Relaxed structures: amorphous In51Sn28Si21 oxide

A learned potential made each cell by melting and quenching, and DFT then relaxed it at 0 K.

A cell of the glass, with its volume free (In18O61Si7Sn10), relaxed in r2SCAN+rVV10:
96
Lattice="10.7689 0 0 0 10.7689 0 0 0 10.7689" pbc="T T T"
Sn 0.988 5.768 0.007
In 5.275 6.931 0.071
O 4.409 3.383 0.197
O 4.954 0.91 0.336
Sn 0.797 2.366 0.738
O 3.386 6.371 0.755
O 7.392 0.357 0.928
Si 4.09 2.094 1.081
Sn 8.464 4.49 1.051
O 8.271 8.295 1.069
O 9.762 2.979 1.192
O 6.81 5.786 1.183
O 2.563 1.56 1.295
In 9.227 10.167 1.286
Sn 5.721 10.067 1.359
O 3.655 9.427 1.498
O 0.148 0.63 1.566
In 1.743 10.165 1.88
O 1.393 5.551 2.037
O 5.673 8.008 2.208
Si 2.986 6.026 2.301
O 7.575 3.345 2.472
O 9.185 5.951 2.536
O 4.687 2.256 2.596
Sn 7.504 7.098 2.628
O 10.721 8.893 2.645
In 9.218 2.119 3.105
In 5.766 4.035 3.086
O 4.078 5.177 3.086
O 8.753 0.107 3.218
O 2.627 7.337 3.234
In 0.204 6.799 3.274
Sn 4.052 8.743 3.425
O 5.433 10.378 3.421
O 0.336 2.947 3.462
O 2.639 10.147 3.92
O 7.911 8.437 4.023
O 6.85 5.667 4.126
In 4.212 1.262 4.392
Sn 9.644 9.505 4.396
O 2.667 3.273 4.613
Si 1.071 3.606 4.729
O 0.806 5.278 4.812
O 0.158 0.18 5.069
O 8.69 2.163 5.124
O 5.504 3.102 5.075
O 0.085 7.909 5.117
O 4.787 8.366 5.228
In 6.543 9.527 5.406
Si 7.018 5.594 5.738
In 3.89 4.276 5.922
O 5.856 0.692 6.011
O 8.498 9.999 6.034
In 1.828 10.08 5.972
O 3.112 0.882 6.106
O 0.535 3.066 6.189
O 7.972 6.832 6.217
Sn 7.086 2.279 6.307
Sn 10.167 1.508 6.409
O 5.545 5.668 6.439
O 2.948 6.056 6.387
Sn 1.061 6.62 6.407
O 7.636 4.289 6.547
In 4.455 7.35 7.074
O 1.92 8.373 7.164
O 10.267 6.014 7.423
Si 8.866 6.809 7.573
O 6.086 8.727 7.554
O 0.317 0.091 7.697
In 4.306 1.412 7.702
O 8.595 1.544 7.657
O 3.481 3.322 7.743
O 6.103 2.569 8.132
In 8.427 10.177 8.105
O 9.275 8.261 8.225
In 6.779 4.544 8.635
O 4.087 10.441 8.659
O 7.965 6.251 8.814
Si 5.387 9.469 8.893
O 6.613 10.718 8.902
O 4.184 8.047 9.037
O 2.007 6.104 9.062
O 5.138 5.592 9.241
In 2.156 8.323 9.32
Si 0.353 0.199 9.357
In 3.397 4.452 9.455
O 0.473 1.764 9.656
O 9.664 10.334 9.883
In 6.791 1.639 10.128
O 1.552 10.141 10.076
In 9.25 7.513 10.241
O 7.572 3.522 10.264
O 5.905 8.917 10.431
O 9.778 5.497 10.637
O 1.696 3.935 10.681
O 0.562 7.728 10.71

A cell of the glass, with its volume free (In18O63Si8Sn10), relaxed in r2SCAN+rVV10:
99
Lattice="11.1293 0 0 0 11.1293 0 0 0 11.1293" pbc="T T T"
O 1.116 5.607 0.037
O 10.08 1.663 0.119
O 3.833 1.471 0.509
O 7.389 2.034 0.708
O 7.076 5.005 0.732
Sn 8.403 0.296 0.843
O 6.279 7.549 0.843
O 1.165 3.121 0.922
Sn 5.12 5.88 0.92
O 3.454 7.198 0.927
O 9.695 9.923 1.102
Sn 5.504 2.248 1.22
O 9.342 6.551 1.243
Si 10.946 2.328 1.35
O 3.285 10.21 1.265
In 0.25 6.938 1.5
In 5.214 9.264 1.533
O 4.668 3.955 1.746
O 6.873 10.452 1.87
O 0.583 1.083 2.172
O 10.019 3.346 2.22
In 2.748 1.07 2.295
O 8.94 0.75 2.75
In 10.662 10.503 2.831
O 4.885 5.955 2.913
In 9.056 5.515 3.019
O 0.209 8.58 2.985
O 5.481 1.418 3.055
In 3.271 7.24 3.157
Si 4.057 4.337 3.278
O 0.067 5.891 3.333
O 3.174 2.813 3.483
O 2.679 5.235 3.568
O 4.417 8.959 3.586
In 7.069 0.111 3.83
In 9.324 2.442 4.027
O 2.395 0.071 4.061
O 8.007 4.142 4.057
O 9.096 7.095 4.401
O 5.052 4.045 4.526
In 1.126 4.52 4.686
O 2.088 7.941 4.735
O 10.459 0.09 4.839
O 0.088 2.788 4.814
Sn 11.034 7.651 4.755
O 8.18 9.816 5.007
In 4.646 2.044 5.085
Sn 3.116 9.635 5.062
O 7.906 1.53 5.153
O 5.511 11.112 5.35
In 1.111 1.098 5.482
Sn 6.734 4.571 5.608
O 6.28 6.446 5.564
In 7.76 7.808 5.879
Si 9.502 10.332 5.867
O 0.431 6.171 5.98
O 10.301 8.934 6.14
O 2.958 1.812 6.284
O 1.536 10.2 6.287
O 6.012 2.926 6.536
Si 5.533 10.346 6.805
O 1.569 4.255 6.867
O 4.019 9.745 6.86
O 8.273 4.49 6.958
O 9.12 0.042 7.221
In 7.517 1.672 7.179
O 6.563 9.112 7.171
Si 0.83 5.611 7.49
O 0.718 1.347 7.646
O 8.698 7.087 7.553
O 6.026 0.277 7.965
Sn 2.3 2.693 7.985
Si 8.955 5.576 7.955
O 10.539 5.264 8.195
Sn 1.767 10.529 8.175
O 3.95 3.753 8.309
O 1.782 6.55 8.366
O 8.55 2.41 8.818
O 2.919 0.832 9.039
In 10.144 1.127 9.003
In 7.016 9.787 9.152
O 0.111 10.487 9.261
O 1.107 3.385 9.469
O 8.323 5.353 9.518
O 2.772 9.322 9.479
Si 4.45 4.168 9.755
O 5.014 5.689 10.019
O 8.278 8.285 10.006
O 8.523 10.945 10.001
In 2.272 7.319 10.201
O 5.591 3.124 10.332
In 7.682 3.505 10.324
In 10.114 9.2 10.354
Sn 3.683 10.851 10.532
O 5.487 10.051 10.567
Si 1.594 4.096 10.833
O 3.205 4.147 10.801
Sn 7.884 6.674 11.047
O 0.601 8.196 11.07

A cell of the glass, with its volume free (In18O61Si7Sn10), relaxed in r2SCAN+rVV10:
96
Lattice="10.8468 0 0 0 10.8468 0 0 0 10.8468" pbc="T T T"
In 7.969 0.566 0.029
Si 0.522 3.686 0.346
Sn 5.878 5.646 0.447
O 1.161 2.189 0.544
O 3.883 5.966 0.741
O 7.24 2.356 0.84
Si 3.062 7.582 0.827
O 4.111 8.874 0.818
O 6.562 10.28 0.845
O 9.456 7.198 0.866
O 9.924 10.827 1.01
In 3.509 0.26 1.075
O 9.859 3.749 1.056
O 1.355 4.864 1.053
Sn 10.499 8.824 1.087
O 1.579 8.347 1.159
O 6.487 7.291 1.409
O 6.282 4.781 2.22
Sn 2.793 5.186 2.314
O 1.933 10.823 2.439
O 4.735 0.948 2.595
In 5.861 2.737 2.56
O 3.057 7.171 2.568
O 3.637 3.476 2.74
In 10.824 0.58 2.858
In 9.429 3.717 3.105
O 10.615 9.147 3.056
Sn 7.139 6.451 3.213
In 2.11 8.934 3.317
O 7.778 2.416 3.627
O 0.183 2.48 3.595
O 7.546 8.324 3.631
O 8.79 5.502 3.665
O 1.626 4.997 3.954
O 9.081 0.232 4.13
In 2.169 2.952 4.255
O 3.879 9.494 4.375
Sn 4.577 0.534 4.599
Sn 9.028 9.081 4.561
O 6.591 0.109 4.73
Si 7.825 1.167 4.688
O 5.212 2.496 4.767
O 5.953 6.096 4.81
O 2.637 1.161 5.099
O 1.859 7.889 5.196
O 10.133 7.574 5.275
O 0.372 9.986 5.423
In 1.93 5.835 5.801
Si 0.479 8.441 5.918
O 8.028 1.683 6.208
O 2.778 3.916 6.243
In 3.823 8.666 6.274
In 4.861 3.521 6.449
Si 6.299 6.47 6.36
O 8.41 9.381 6.493
In 1.23 0.633 6.609
O 4.754 0.022 6.657
O 7.876 6.327 6.71
O 5.78 7.997 6.725
O 0.003 2.413 6.815
O 0.347 5.185 6.973
O 5.426 5.355 7.241
O 3.014 6.938 7.228
In 6.592 10.095 7.19
O 0.349 8.244 7.508
O 2.592 9.858 7.523
Sn 9.358 5.397 7.566
Sn 9.2 1.712 7.802
In 1.443 3.544 7.992
O 10.59 0.155 8.118
O 2.222 1.59 8.241
O 5.01 2.321 8.162
O 8.521 3.711 8.233
In 9.373 9.202 8.343
O 7.914 0.139 8.626
Sn 3.822 0.395 8.594
In 3.97 6.077 8.801
O 9.632 6.703 9.026
In 1.705 8.715 9.036
O 5.251 9.852 9.035
O 3.298 4.107 9.142
Si 4.51 3.053 9.562
O 0.252 4.012 9.621
O 5.549 6.976 9.758
O 9.424 1.803 9.861
O 7.897 8.34 9.859
O 2.687 7.284 10.037
O 10.747 9.244 9.987
In 0.51 0.709 10.097
O 2.442 10.526 10.131
O 5.657 3.999 10.185
Si 8.674 6.953 10.319
O 4.164 1.689 10.393
In 8.356 3.573 10.42
O 7.807 5.583 10.509
Sn 5.942 8.753 10.692

A cell of the glass, with its volume free (In18O61Si7Sn10), relaxed in r2SCAN+rVV10:
96
Lattice="10.742 0 0 0 10.742 0 0 0 10.742" pbc="T T T"
Si 2.725 9.254 0.233
O 2.352 0.14 0.419
O 6.547 3.621 0.433
O 5.878 0.812 0.487
O 10.157 4.81 0.465
O 7.005 8.991 0.464
O 3.865 3.731 0.561
O 5.098 6.426 0.733
Sn 8.846 7.956 0.934
O 1.972 5.499 0.972
O 8.698 1.077 1.198
O 10.701 7.295 1.238
Si 0.41 5.751 1.323
In 6.612 5.424 1.644
Sn 5.42 9.911 1.596
O 2.868 8.544 1.654
In 7.013 2.062 1.884
O 2.109 2.241 1.873
Si 2.307 0.638 1.993
O 9.017 9.249 2.405
O 7.924 6.86 2.511
O 3.784 0.27 2.615
In 3.687 3.542 2.641
O 1.085 10.584 2.7
O 5.53 8.341 2.797
In 9.768 0.338 2.913
O 7.589 4.003 2.933
O 0.155 5.268 2.884
O 6.543 0.074 3.082
O 5.363 2.461 3.425
O 5.002 5.134 3.385
In 2.045 8.755 3.489
O 9.739 2.168 3.756
In 8.948 5.575 3.776
In 7.434 8.896 3.771
O 2.622 6.807 3.992
O 2.419 3.37 4.405
In 4.664 7.195 4.357
In 4.932 0.541 4.516
In 1.419 5.206 4.501
Sn 6.271 3.918 4.582
O 9.832 7.213 4.904
O 3.663 9.372 4.917
O 9.058 9.883 4.873
O 1.924 0.727 5.22
Si 9.359 2.804 5.166
O 7.235 5.606 5.154
O 0.857 9.115 5.167
O 9.957 4.355 5.25
O 6.386 8.071 5.341
O 7.723 2.763 5.491
Si 10.045 8.766 5.481
Si 2.43 2.198 5.602
O 6.419 0.264 5.94
O 4.031 1.98 5.922
O 9.81 1.9 6.42
O 5.487 4.164 6.426
O 4.47 6.591 6.45
O 1.394 5.593 6.501
Sn 2.388 9.894 6.49
In 10.148 6.18 6.766
O 1.699 2.707 6.949
In 5.889 9.267 6.961
Sn 6.453 5.897 7.052
O 9.797 8.481 7.077
In 7.622 1.327 7.246
O 1.825 8.132 7.401
Sn 2.86 6.449 7.606
O 4.049 10.053 7.635
In 4.205 3.188 7.735
O 8.417 5.607 7.662
O 0.969 10.52 7.906
Sn 0.208 1.641 8.016
O 6.55 7.629 8.061
O 9.13 0.885 8.619
O 6.129 2.372 8.641
O 6.703 10.432 8.638
O 2.995 4.688 8.729
Sn 0.229 8.669 8.732
O 10.683 6.548 8.841
O 5.951 4.966 8.958
O 3.411 1.82 9.058
In 4.881 0.451 9.33
O 8.324 3.573 9.286
O 3.831 7.092 9.273
Si 6.727 3.634 9.542
O 0.432 2.734 9.601
Sn 9.206 5.326 9.564
In 5.9 7.63 9.97
O 1.682 8.584 10.027
O 9.505 9.082 10.07
In 8.134 10.734 10.225
In 2.208 2.679 10.49
Sn 3.578 5.562 10.533
O 7.88 6.465 10.597
O 4.357 9.399 10.555

A cell of the glass, with its volume free (In18O63Si8Sn10), relaxed in r2SCAN+rVV10:
99
Lattice="10.7726 0 0 0 10.7726 0 0 0 10.7726" pbc="T T T"
O 1.004 7.426 0
Si 10.159 7.77 0.237
O 7.659 10.506 0.187
O 3.999 0.755 0.345
O 3.788 6.864 0.297
O 0.558 4.617 0.402
O 1.12 0.316 0.672
In 5.94 6.948 0.805
Sn 2.375 5.472 0.87
In 5.672 10.24 0.866
In 0.718 2.59 1.136
In 9.267 4.996 1.119
Sn 4.508 2.452 1.206
O 5.541 4.167 1.215
In 2.619 8.472 1.198
In 8.408 1.198 1.481
O 9.503 2.916 1.608
O 7.466 5.812 1.747
O 6.255 1.38 1.822
O 2.743 3.591 1.766
O 9.853 7.808 1.831
O 6.761 8.801 2.143
Si 0.711 0.037 2.21
O 9.893 10.612 2.243
O 4.176 9.343 2.279
O 2.037 6.715 2.38
O 5.171 6.646 2.843
O 1.192 1.467 2.91
O 1.556 9.574 2.863
O 4.106 1.809 3.105
O 10.067 5.274 3.145
In 8.564 9.132 3.152
Sn 6.431 5.211 3.392
In 0.382 7.09 3.579
O 7.959 0.533 3.737
Sn 5.435 8.491 3.724
Sn 2.507 2.85 3.881
Sn 6.074 1.382 3.975
O 6.441 3.361 4
In 3.106 10.368 4.152
O 5.186 10.432 4.411
O 1.006 3.909 4.491
O 9.967 8.516 4.499
Si 9.528 4.758 4.625
O 7.997 5.452 4.628
O 3.722 4.197 4.696
O 7.108 8.288 4.797
O 3.975 8.275 5.11
O 9.089 3.267 5.21
O 2.841 1.373 5.255
O 1.694 7.003 5.291
O 5.648 5.684 5.452
O 0.082 0.743 5.658
In 8.805 1.222 5.652
O 10.203 5.613 5.828
O 6.679 1.575 5.926
O 1.924 9.573 5.863
Si 4.479 4.676 6.017
Si 2.656 8.088 6.03
In 7.276 3.862 6.246
In 1.453 5.066 6.171
In 10.485 9.489 6.221
In 6.913 7.143 6.455
Sn 1.689 1.176 6.863
O 5.269 3.579 6.919
O 3.449 5.418 7.005
O 1.43 3.125 7.28
O 8.947 10.63 7.271
O 7.769 5.595 7.451
O 2.774 7.858 7.643
O 10.414 8.06 7.664
O 5.409 7.793 7.831
In 5.498 1.666 7.885
O 7.624 2.623 8.022
O 3.424 1.106 8.073
In 9.635 6.139 8.086
O 0.905 5.737 8.177
O 1.03 10.743 8.374
O 7.713 8.566 8.59
O 6.021 10.528 8.583
In 3.985 6.419 8.825
Si 6.13 8.922 8.779
O 9.852 3.891 8.894
In 1.215 8.552 8.89
Sn 1.157 4.001 9.08
Si 8.63 2.892 9.25
Sn 8.668 10.301 9.214
Sn 2.457 0.519 9.805
O 2.907 4.81 9.801
O 5.845 5.6 9.805
O 9.182 1.486 9.857
O 5.332 2.802 9.884
O 1.656 2.356 10.071
O 2.776 9.344 10.067
O 10.061 9.179 10.182
O 9.324 6.533 10.322
O 5.639 8.597 10.316
O 7.752 3.764 10.406
Si 6.129 4.125 10.404
